Relaxed structures from a DFT study of an O vacancy near the interface of amorphous HfO2 on amorphous InGaZnO4

They can include metastable forms and reference structures, such as a clean host or a free molecule. Learned potentials proposed many of the starting structures, and made any amorphous part.

A reaction's end (Ga20H2Hf40In20O159Zn20, charge +2), relaxed in r2SCAN:
261
Lattice="11 0 0 0 11 0 0 0 26.3517" pbc="T T T"
O 7.961 1.031 0.068
O 6.13 8.381 0.093
In 1.788 9.295 0.271
O 4.46 5.687 0.426
O 5.234 0.073 0.459
Ga 0.92 4.338 0.702
O 3.515 8.252 0.652
O 10.38 5.55 0.786
In 9.591 2.169 0.922
Zn 5.265 2.017 1.006
O 0.273 7.918 1.121
O 7.661 9.785 1.533
Zn 7.013 7.49 1.605
O 7.215 5.428 1.698
In 4.885 9.576 1.836
O 0.77 10.28 1.846
In 1.897 1.044 1.906
In 9.726 9.546 1.862
O 0.776 2.852 1.972
O 1.879 5.383 1.961
Zn 7.308 0.603 2.089
O 3.675 2.162 2.178
Ga 9.047 5.508 2.176
In 3.693 6.593 2.183
O 8.829 7.454 2.281
O 6.648 2.425 2.365
Ga 0.722 6.784 2.515
O 9.286 0.849 2.648
O 9.249 3.662 2.625
O 5.396 7.754 2.776
O 3.218 10.461 2.81
Zn 2.978 3.776 2.897
Zn 6.227 4.22 2.935
O 2.051 7.853 3.129
O 5.857 10.868 3.404
O 4.524 4.906 3.462
O 10.485 5.928 3.604
Ga 1.637 9.638 3.574
Zn 4.245 0.95 3.702
In 0.113 3.84 3.783
Zn 8.163 2.481 3.879
O 10.347 9.283 3.925
O 1.202 0.655 4.072
O 7.653 6.011 4.544
In 9.117 7.605 4.501
In 10.164 0.376 4.579
O 1.999 4.035 4.567
In 5.798 7.216 4.758
Ga 6.813 10.401 4.878
O 6.752 3.313 5.021
O 3.694 6.875 4.96
O 7.291 8.678 4.995
O 8.135 0.711 5.239
O 10.141 2.67 5.177
O 3.714 1.762 5.357
O 2.071 9.498 5.424
In 3.643 4.858 5.533
Ga 7.234 4.844 5.904
Zn 5.379 2.224 6.045
In 1.986 0.685 6.062
Ga 2.987 8.069 6.115
O 5.614 5.64 6.34
O 5.927 0.12 6.357
O 9.877 7.536 6.467
O 10.922 10.749 6.465
Zn 0.349 8.817 6.741
O 4.711 8.546 6.761
Ga 10.553 3.101 6.927
Ga 7.64 1.029 7.088
O 0.001 4.808 7.433
O 8.269 4.945 7.428
O 1.774 7.484 7.352
O 3.23 4.543 7.546
Ga 4.792 10.221 7.51
O 0.923 1.965 7.563
Ga 9.695 6.143 7.602
O 9.106 2.213 7.742
O 6.365 2.316 7.7
Zn 5.487 7.016 7.725
O 3.061 10.824 7.72
Zn 1.681 5.663 8.005
O 8.338 10.632 8.076
In 10.307 0.409 8.359
O 7.098 7.339 8.727
O 0.489 9.564 8.823
In 7.721 3.499 8.916
Zn 1.892 2.326 9.148
O 5.607 10.517 9.13
Ga 4.117 4.592 9.221
Ga 2.252 10.067 9.232
O 4.425 6.494 9.266
In 7.438 9.26 9.304
O 10.107 6.734 9.358
Zn 5.365 1.52 9.491
O 3.792 2.769 9.592
O 3.526 8.954 9.926
O 5.987 4.501 10.02
O 2.278 5.508 10.027
Ga 10.773 8.392 10.073
O 7.099 1.974 10.242
O 2.054 0.531 10.295
O 10.053 0.94 10.311
In 6.19 6.626 10.543
Ga 3.038 7.221 10.523
O 8.853 4.046 10.635
O 9.145 9.084 10.634
Ga 9.451 5.776 10.807
O 1.168 2.873 10.893
Ga 4.768 9.998 11.009
O 1.271 7.958 11.074
O 6.304 8.831 11.14
In 8.315 0.716 11.307
O 4.893 0.83 11.402
Zn 0.53 0.585 11.529
Ga 1.519 4.565 11.471
In 3.173 1.975 11.611
Zn 6.648 3.381 11.672
O 7.991 6.499 11.674
O 10.861 5.322 11.909
O 4.418 6.739 11.923
O 3.164 4.03 12.248
In 9.707 3.337 12.488
In 8.409 8.46 12.565
O 3.956 9.502 12.622
O 0.169 9.977 12.59
O 7.765 2.166 12.828
O 10.471 1.498 13.046
Ga 4.29 5.215 12.981
Ga 0.911 8.337 12.958
O 8.008 10.536 12.977
O 6.004 4.468 13.209
Zn 5.268 8.247 13.193
O 2.3 1.214 13.351
O 1.854 6.665 13.388
O 10.211 7.551 13.405
O 0.625 3.857 13.728
Zn 7.452 5.915 13.776
O 9.055 4.757 13.933
O 6.982 7.787 13.936
Zn 3.043 10.45 13.942
Zn 9.992 10.713 13.888
Hf 0.028 5.779 14.147
Hf 7.132 0.939 14.458
Hf 0.897 2.05 14.493
O 1.704 8.832 14.717
O 4.136 5.388 14.826
O 4.586 8.149 15.068
Hf 2.878 7.118 15.176
O 8.571 0.021 15.393
O 7.24 2.709 15.442
O 0.314 0.237 15.507
H 4.611 2.229 15.506
Hf 5.628 4.087 15.502
O 5.82 10.806 15.547
O 10.099 2.541 15.674
H 3.137 2.585 15.723
O 1.491 5.752 15.729
O 2.999 10.874 15.791
O 7.093 5.399 15.855
O 2.201 2.809 15.967
Hf 8.9 4.19 16.027
O 10.043 5.862 15.991
Hf 5.973 8.741 16.366
Hf 9.729 0.868 16.734
Hf 1.38 9.763 16.665
O 7.779 8.18 16.777
Hf 4.45 0.509 17.041
O 2.464 7.907 17.093
O 10.828 8.21 17.117
O 5.29 4.162 17.406
Hf 0.55 6.336 17.393
O 0.106 4.111 17.567
O 5.289 7.3 17.686
Hf 1.946 3.378 17.934
O 8.361 4.454 17.916
O 5.085 9.797 17.95
O 10.718 10.563 17.922
O 6.024 1.337 18.14
Hf 6.811 5.962 18.098
Hf 9.124 8.708 18.168
O 2.587 10.453 18.181
O 3.565 2.075 18.279
O 9.38 1.927 18.378
O 2.235 5.297 18.562
O 8.232 10.518 18.572
Hf 3.641 8.431 18.906
O 1.091 1.985 19.01
O 8.153 7.122 19.119
Hf 5.357 3.113 19.191
Hf 9.962 3.735 19.244
O 10.638 6.039 19.25
Hf 9.903 0.438 19.748
O 5.958 5.157 19.673
O 1.718 7.863 19.672
Hf 2.688 0.747 19.849
Hf 6.619 0.39 19.901
O 9.991 8.796 20.049
O 7.015 2.454 20.251
O 4.728 1.252 20.422
O 8.716 4.724 20.437
Hf 1.476 5.873 20.382
O 4.375 7.44 20.472
O 3.365 9.863 20.463
O 0.727 0.003 20.642
O 4.208 3.766 20.747
O 0.598 4.085 20.665
O 9.859 2.236 20.814
Hf 9.302 6.623 20.849
O 8.354 0.174 21.023
Hf 0.748 9.022 21.129
O 6.172 9.906 21.382
O 2.407 1.946 21.497
Hf 4.753 5.657 21.535
O 0.207 6.959 21.746
Hf 7.748 3.579 21.828
Hf 0.539 2.384 21.926
O 8.015 7.755 21.866
O 2.641 5.928 21.985
Hf 4.327 9.196 22.213
O 6.579 5.17 22.251
Hf 4.271 2.318 22.362
Hf 8.037 9.704 22.429
O 2.215 8.654 22.527
O 10.182 9.484 22.612
O 4.154 0.168 22.82
O 8.98 5.449 22.789
O 6.309 2.434 22.886
O 5.175 7.353 22.999
O 4.237 4.259 23.194
O 0.636 0.863 23.45
O 8.859 2.844 23.356
O 0.559 3.485 23.548
Hf 7.309 6.668 23.535
Hf 1.647 6.95 23.476
O 8.595 0.054 24.033
O 7.308 8.723 24.101
O 3.369 2.079 24.306
Hf 9.755 4.439 24.43
Hf 10.484 10.435 24.418
O 4.059 9.216 24.471
O 6.196 0.303 24.575
Hf 7.396 1.986 24.623
O 0.175 6.038 24.569
O 3.044 6.307 24.698
Hf 4.197 0.188 24.871
O 5.963 5.821 24.868
O 0.712 8.631 24.882
Hf 1.292 2.034 25.02
Hf 4.06 4.33 25.172
O 8.598 6.326 25.164
Hf 4.674 7.406 25.318
O 5.632 3.06 25.741
O 8.286 3.614 25.672
Hf 10.23 7.28 25.848
Hf 7.335 10.008 25.792
O 10.884 0.775 25.95
O 10.813 3.286 25.909
O 9.369 9.235 25.914
O 2.324 3.679 26.009
O 2.445 0.354 26.095
Zn 6.835 4.778 26.283

A reaction's end (Ga20H2Hf40In20O159Zn20, charge +2), relaxed in r2SCAN:
261
Lattice="11 0 0 0 11 0 0 0 26.3517" pbc="T T T"
O 8.021 1.081 0.065
O 6.161 8.431 0.118
In 1.77 9.328 0.308
O 5.237 0.137 0.517
O 4.439 5.779 0.481
Ga 0.886 4.365 0.713
O 3.512 8.312 0.729
O 10.36 5.59 0.795
Zn 5.264 2.087 1.044
In 9.662 2.139 0.976
O 0.238 7.958 1.124
O 7.682 9.835 1.527
O 7.218 5.455 1.649
Zn 7.007 7.513 1.63
In 1.907 1.069 1.944
In 4.891 9.635 1.891
In 9.725 9.562 1.889
O 0.761 10.316 1.877
O 0.752 2.866 1.981
O 1.857 5.415 1.965
Zn 7.313 0.65 2.078
O 3.668 2.197 2.216
Ga 9.032 5.53 2.189
In 3.666 6.645 2.282
O 8.813 7.482 2.312
O 6.649 2.458 2.408
Ga 0.688 6.81 2.509
O 9.238 3.684 2.636
O 9.288 0.854 2.678
O 5.403 7.798 2.803
Zn 2.962 3.817 2.9
Zn 6.222 4.271 2.897
O 3.211 10.492 2.864
O 2.006 7.883 3.146
O 5.864 10.912 3.422
O 4.522 4.927 3.466
O 10.467 5.951 3.614
Ga 1.605 9.67 3.604
Zn 4.247 0.99 3.74
In 0.098 3.868 3.803
Zn 8.141 2.524 3.915
O 10.354 9.306 3.95
O 1.184 0.7 4.097
O 7.637 6.035 4.545
In 9.116 7.626 4.523
In 10.15 0.405 4.609
O 1.987 4.086 4.566
In 5.802 7.269 4.792
O 3.687 6.908 4.928
Ga 6.814 10.439 4.899
O 7.301 8.718 5.011
O 6.733 3.337 5.066
O 10.112 2.708 5.193
O 8.123 0.751 5.263
O 3.694 1.811 5.381
O 2.059 9.533 5.44
In 3.644 4.886 5.535
Ga 7.216 4.879 5.917
In 1.972 0.72 6.084
Zn 5.359 2.257 6.078
Ga 2.973 8.092 6.1
O 5.598 5.688 6.347
O 5.906 0.148 6.368
O 9.861 7.559 6.488
O 10.909 10.775 6.484
O 4.7 8.57 6.749
Zn 0.334 8.841 6.763
Ga 10.521 3.132 6.947
Ga 7.617 1.054 7.115
O 1.765 7.503 7.333
O 10.973 4.838 7.449
O 8.241 4.977 7.445
O 3.218 4.58 7.539
Ga 4.777 10.24 7.522
O 0.897 2 7.564
Ga 9.668 6.172 7.629
O 6.333 2.328 7.737
Zn 5.462 7.049 7.746
O 3.048 10.848 7.73
O 9.077 2.242 7.762
Zn 1.66 5.689 7.997
O 8.318 10.646 8.077
In 10.281 0.432 8.376
O 7.072 7.372 8.747
O 0.465 9.579 8.822
In 7.688 3.527 8.934
O 5.594 10.531 9.142
Zn 1.848 2.353 9.162
Ga 4.096 4.62 9.217
Ga 2.223 10.101 9.24
O 4.391 6.525 9.273
In 7.414 9.294 9.334
O 10.073 6.774 9.378
Zn 5.34 1.553 9.51
O 3.748 2.808 9.599
O 3.497 8.993 9.94
O 5.951 4.531 10.018
O 2.231 5.567 10.013
Ga 10.737 8.436 10.093
O 1.993 0.565 10.288
O 10.033 0.946 10.325
O 7.085 2 10.272
Ga 2.999 7.265 10.533
O 8.815 4.109 10.631
In 6.154 6.655 10.553
O 9.103 9.103 10.653
Ga 9.406 5.837 10.832
O 1.105 2.92 10.887
Ga 4.741 10.031 11.025
O 1.239 8.024 11.091
O 6.26 8.839 11.174
In 8.315 0.758 11.367
O 4.831 0.868 11.376
Ga 1.48 4.609 11.434
Zn 0.501 0.563 11.577
In 3.114 2.002 11.625
Zn 6.587 3.387 11.686
O 7.947 6.555 11.712
O 10.827 5.352 11.911
O 4.377 6.791 11.924
O 3.115 4.064 12.229
In 9.668 3.374 12.453
In 8.383 8.505 12.608
O 0.015 9.97 12.608
O 3.96 9.563 12.657
O 7.689 2.211 12.874
Ga 4.266 5.242 12.937
O 10.322 1.496 13.011
Ga 0.852 8.38 12.98
O 7.882 10.554 12.979
O 2.109 1.143 13.247
O 5.993 4.551 13.168
Zn 5.269 8.294 13.199
O 1.808 6.716 13.364
O 10.166 7.56 13.434
O 0.557 3.849 13.741
Zn 7.399 5.926 13.762
O 8.998 4.778 13.91
Zn 9.853 10.726 13.929
Zn 3.003 10.503 13.955
Hf 0.007 5.787 14.135
O 6.972 7.816 14.052
Hf 6.972 1.037 14.468
Hf 0.758 2.032 14.467
H 5.113 2.156 14.55
O 1.734 8.895 14.704
O 4.112 5.406 14.771
Hf 2.878 7.123 15.125
O 4.584 8.148 15.07
O 8.452 0.049 15.395
O 0.231 0.175 15.48
Hf 5.484 3.99 15.455
O 7.234 2.703 15.577
O 5.794 10.704 15.586
O 10.028 2.482 15.676
O 1.523 5.731 15.661
O 2.972 0.056 15.805
H 2.584 1.506 15.914
O 2.158 2.446 15.932
O 6.975 5.278 15.947
Hf 8.842 4.118 15.96
O 10.057 5.805 15.956
Hf 6.09 8.633 16.277
Hf 1.373 9.738 16.671
Hf 9.661 0.798 16.754
O 7.871 7.997 16.852
O 2.52 7.889 17.048
Hf 4.524 0.285 17.138
O 4.579 3.705 17.142
O 10.894 8.169 17.102
Hf 0.568 6.207 17.349
O 0.32 4.054 17.498
O 5.399 7.222 17.617
Hf 2.233 3.354 17.778
O 8.654 4.533 17.86
O 10.813 10.557 17.9
Hf 7.122 6.058 17.976
O 5.197 9.629 17.976
O 6.085 1.248 18.1
Hf 9.246 8.701 18.188
O 2.687 10.314 18.174
O 3.607 1.805 18.319
O 9.51 1.899 18.402
O 2.282 5.298 18.447
O 8.329 10.528 18.461
Hf 3.672 8.269 18.806
O 1.285 2.145 19.055
Hf 5.382 3.016 19.084
O 6.18 4.843 19.126
Hf 10.252 3.67 19.198
O 8.335 7.138 19.215
O 10.785 6.036 19.264
O 1.692 7.958 19.625
Hf 10.011 0.375 19.762
Hf 6.694 0.356 19.898
Hf 2.773 0.684 19.861
O 10.05 9.043 20.039
O 3.922 6.744 20.124
O 7.065 2.381 20.223
Hf 1.724 5.978 20.302
O 8.894 4.596 20.399
O 3.592 9.699 20.438
O 4.814 1.181 20.452
O 0.886 10.985 20.597
O 4.394 3.738 20.736
O 0.732 4.182 20.732
O 10.064 2.163 20.798
Hf 9.436 6.474 20.882
O 8.42 0.156 20.996
Hf 0.797 9.029 21.14
O 6.259 9.885 21.397
O 2.527 1.917 21.511
Hf 7.777 3.566 21.74
Hf 4.63 5.602 21.695
O 0.283 7.003 21.723
Hf 0.683 2.486 21.898
O 8.183 7.735 21.869
O 6.6 5.192 22.087
O 2.575 5.823 22.133
Hf 4.394 9.301 22.285
Hf 4.355 2.298 22.378
Hf 8.123 9.676 22.4
O 2.293 8.67 22.533
O 10.26 9.509 22.627
O 5.201 7.392 22.726
O 8.983 5.43 22.754
O 4.238 0.212 22.882
O 6.376 2.449 22.9
O 8.949 2.826 23.245
O 4.253 4.226 23.244
O 0.702 0.888 23.464
Hf 7.301 6.688 23.455
Hf 1.648 6.983 23.493
O 0.61 3.507 23.591
O 8.632 0.072 24.015
O 7.278 8.744 24.052
O 3.393 2.081 24.351
Hf 9.785 4.426 24.368
Hf 10.544 10.465 24.411
Hf 7.534 1.95 24.546
O 4.117 9.245 24.528
O 6.228 0.351 24.632
O 0.167 6.064 24.564
O 3.069 6.372 24.713
O 5.913 5.92 24.824
O 0.731 8.666 24.904
Hf 4.229 0.232 24.959
Hf 1.314 2.058 25.032
O 8.578 6.378 25.105
Hf 4.039 4.388 25.233
O 8.242 3.666 25.501
Hf 4.654 7.456 25.458
O 5.577 3.189 25.842
Hf 10.206 7.297 25.832
Hf 7.374 10.024 25.784
O 10.78 3.303 25.924
O 9.373 9.256 25.886
O 10.923 0.786 25.964
O 2.31 3.72 26.041
O 2.47 0.366 26.152
Zn 6.853 4.824 26.21

A reaction's end (Ga20H2Hf40In20O159Zn20, charge +2), relaxed in r2SCAN:
261
Lattice="11 0 0 0 11 0 0 0 26.3517" pbc="T T T"
O 8.014 1.083 0.072
O 6.158 8.436 0.123
In 1.77 9.334 0.307
O 5.238 0.137 0.52
O 4.442 5.778 0.486
Ga 0.886 4.375 0.718
O 3.508 8.312 0.734
O 10.356 5.596 0.791
Zn 5.266 2.091 1.042
In 9.65 2.152 0.977
O 0.24 7.962 1.127
O 7.679 9.835 1.532
Zn 7.01 7.523 1.633
O 7.216 5.463 1.66
In 1.904 1.073 1.947
In 4.888 9.636 1.894
In 9.724 9.569 1.89
O 0.761 10.319 1.879
O 0.758 2.875 1.988
O 1.856 5.424 1.969
Zn 7.311 0.649 2.084
O 3.67 2.198 2.212
Ga 9.033 5.535 2.189
In 3.667 6.645 2.287
O 8.815 7.487 2.314
O 6.651 2.459 2.406
Ga 0.689 6.817 2.514
O 9.238 3.689 2.637
O 9.287 0.861 2.681
O 5.403 7.8 2.804
Zn 2.957 3.817 2.895
Zn 6.226 4.27 2.903
O 3.209 10.495 2.866
O 2.008 7.886 3.153
O 5.863 10.912 3.425
O 4.522 4.921 3.463
O 10.468 5.954 3.615
Ga 1.605 9.673 3.605
Zn 4.249 0.995 3.737
In 0.097 3.872 3.806
Zn 8.145 2.522 3.915
O 10.355 9.307 3.95
O 1.184 0.699 4.098
In 9.118 7.627 4.525
In 10.149 0.405 4.61
O 1.988 4.085 4.565
O 7.645 6.032 4.553
In 5.809 7.262 4.788
O 3.694 6.899 4.924
Ga 6.812 10.436 4.901
O 7.302 8.716 5.012
O 6.734 3.336 5.063
O 10.111 2.705 5.191
O 8.123 0.748 5.264
O 3.697 1.812 5.381
O 2.057 9.527 5.442
In 3.652 4.875 5.528
Ga 7.221 4.872 5.921
In 1.975 0.717 6.081
Zn 5.361 2.255 6.081
Ga 2.975 8.084 6.091
O 5.602 5.68 6.341
O 5.905 0.146 6.37
O 9.865 7.553 6.49
O 10.909 10.769 6.48
O 4.699 8.572 6.74
Zn 0.341 8.833 6.756
Ga 10.523 3.123 6.944
Ga 7.619 1.053 7.114
O 1.772 7.486 7.327
O 10.98 4.829 7.439
O 3.227 4.551 7.531
O 8.246 4.963 7.452
Ga 4.772 10.24 7.52
O 0.902 1.991 7.558
Ga 9.671 6.16 7.625
O 6.341 2.329 7.736
Zn 5.467 7.052 7.727
O 3.044 10.847 7.731
O 9.084 2.233 7.764
Zn 1.673 5.668 7.98
O 8.319 10.643 8.075
In 10.286 0.419 8.371
O 7.08 7.372 8.721
O 0.468 9.562 8.812
In 7.697 3.51 8.945
Zn 1.861 2.335 9.15
O 5.588 10.532 9.141
Ga 4.106 4.602 9.21
O 4.403 6.508 9.248
Ga 2.222 10.083 9.236
In 7.413 9.289 9.322
O 10.078 6.74 9.378
Zn 5.344 1.54 9.523
O 3.759 2.788 9.598
O 3.507 8.975 9.916
O 5.962 4.514 10.027
O 2.262 5.531 9.999
Ga 10.741 8.409 10.075
O 2 0.542 10.294
O 10.053 0.937 10.319
O 7.088 1.972 10.272
In 6.166 6.646 10.524
Ga 3.016 7.245 10.506
O 9.112 9.091 10.633
O 8.824 4.054 10.662
Ga 9.427 5.78 10.828
O 1.121 2.901 10.876
Ga 4.743 10.012 11.016
O 1.251 7.979 11.053
O 6.269 8.831 11.151
In 8.338 0.736 11.353
O 4.832 0.847 11.406
Ga 1.497 4.591 11.423
Zn 0.51 0.567 11.587
In 3.104 1.982 11.613
Zn 6.631 3.366 11.701
O 7.961 6.526 11.672
O 10.85 5.322 11.908
O 4.396 6.769 11.893
O 3.107 4.038 12.253
In 9.721 3.309 12.489
In 8.421 8.477 12.587
O 3.948 9.505 12.63
O 0.052 9.921 12.565
O 7.729 2.165 12.865
Ga 4.249 5.243 12.924
Ga 0.871 8.322 12.942
O 10.397 1.45 13.046
O 7.92 10.517 12.968
O 5.957 4.497 13.194
Zn 5.286 8.274 13.193
O 2.174 1.157 13.297
O 1.833 6.674 13.337
O 10.179 7.518 13.405
Zn 7.415 5.902 13.659
O 0.521 3.81 13.765
O 8.971 4.746 13.893
Zn 3.005 10.457 13.929
Zn 10.003 10.704 13.946
O 6.992 7.774 13.987
Hf 0.022 5.752 14.125
Hf 7.136 0.884 14.466
H 4.45 2.38 14.459
Hf 0.892 2.031 14.6
O 1.689 8.855 14.678
O 4.103 5.47 14.753
H 3.823 2.511 14.893
Hf 2.868 7.168 15.126
O 4.612 8.16 15.073
O 6.991 2.692 15.435
O 8.539 10.93 15.416
O 0.269 0.192 15.521
Hf 5.49 4.158 15.514
O 5.768 10.832 15.525
O 9.941 2.446 15.681
O 1.503 5.786 15.659
O 2.998 10.859 15.789
O 2.19 2.675 15.917
Hf 8.809 4.108 15.94
O 10.029 5.75 15.937
O 6.977 5.344 15.988
Hf 6.059 8.659 16.338
Hf 1.413 9.746 16.676
Hf 9.685 0.769 16.811
O 7.851 8.028 16.878
Hf 4.423 0.342 17.123
O 2.561 7.948 17.05
O 10.885 8.15 17.096
O 4.606 3.785 17.192
Hf 0.52 6.178 17.349
O 0.275 4.057 17.525
Hf 2.221 3.359 17.747
O 5.402 7.248 17.654
O 8.61 4.512 17.85
O 5.165 9.682 17.938
O 10.854 10.55 17.933
Hf 7.131 6.075 18.031
O 6.066 1.267 18.107
Hf 9.267 8.709 18.194
O 2.685 10.378 18.203
O 3.61 1.857 18.344
O 9.501 1.896 18.428
O 2.245 5.332 18.417
O 8.366 10.55 18.421
Hf 3.663 8.302 18.83
O 1.258 2.107 19.038
Hf 5.381 3.045 19.098
Hf 10.236 3.666 19.217
O 6.176 4.889 19.197
O 8.344 7.16 19.236
O 10.772 6.066 19.281
O 1.69 7.986 19.633
Hf 10.025 0.381 19.789
Hf 6.675 0.392 19.893
Hf 2.749 0.726 19.873
O 3.908 6.751 20.117
O 10.05 9.071 20.051
O 7.066 2.402 20.231
Hf 1.721 5.993 20.286
O 8.882 4.614 20.401
O 3.599 9.712 20.447
O 4.811 1.205 20.467
O 0.891 -0.001 20.642
O 4.382 3.75 20.746
O 0.731 4.188 20.72
O 10.052 2.175 20.828
Hf 9.439 6.483 20.905
O 8.409 0.16 20.983
Hf 0.795 9.041 21.16
O 6.252 9.902 21.4
O 2.519 1.95 21.529
Hf 4.631 5.611 21.685
O 0.284 7.014 21.733
Hf 7.778 3.582 21.757
Hf 0.676 2.51 21.917
O 8.182 7.749 21.88
O 6.598 5.202 22.106
O 2.573 5.828 22.123
Hf 4.396 9.315 22.291
Hf 4.353 2.313 22.387
Hf 8.113 9.694 22.402
O 2.295 8.674 22.543
O 10.253 9.525 22.636
O 5.199 7.401 22.724
O 8.984 5.436 22.762
O 4.225 0.225 22.89
O 6.374 2.462 22.905
O 4.254 4.242 23.247
O 8.938 2.846 23.274
O 0.694 0.907 23.476
Hf 7.296 6.701 23.461
Hf 1.653 6.981 23.49
O 0.607 3.53 23.605
O 8.622 0.086 24.019
O 7.268 8.758 24.056
O 3.394 2.099 24.363
Hf 9.78 4.442 24.393
Hf 10.533 10.48 24.419
O 4.116 9.253 24.537
O 6.22 0.364 24.635
Hf 7.516 1.972 24.566
O 0.167 6.078 24.569
O 3.072 6.372 24.715
O 5.913 5.93 24.832
O 0.726 8.68 24.907
Hf 4.225 0.241 24.963
Hf 1.312 2.067 25.044
O 8.578 6.386 25.108
Hf 4.041 4.39 25.233
O 8.249 3.674 25.541
Hf 4.65 7.461 25.464
O 5.59 3.187 25.833
Hf 10.207 7.312 25.834
Hf 7.365 10.035 25.787
O 10.783 3.31 25.932
O 9.367 9.267 25.89
O 10.919 0.796 25.977
O 2.311 3.731 26.049
O 2.466 0.376 26.156
Zn 6.848 4.838 26.221
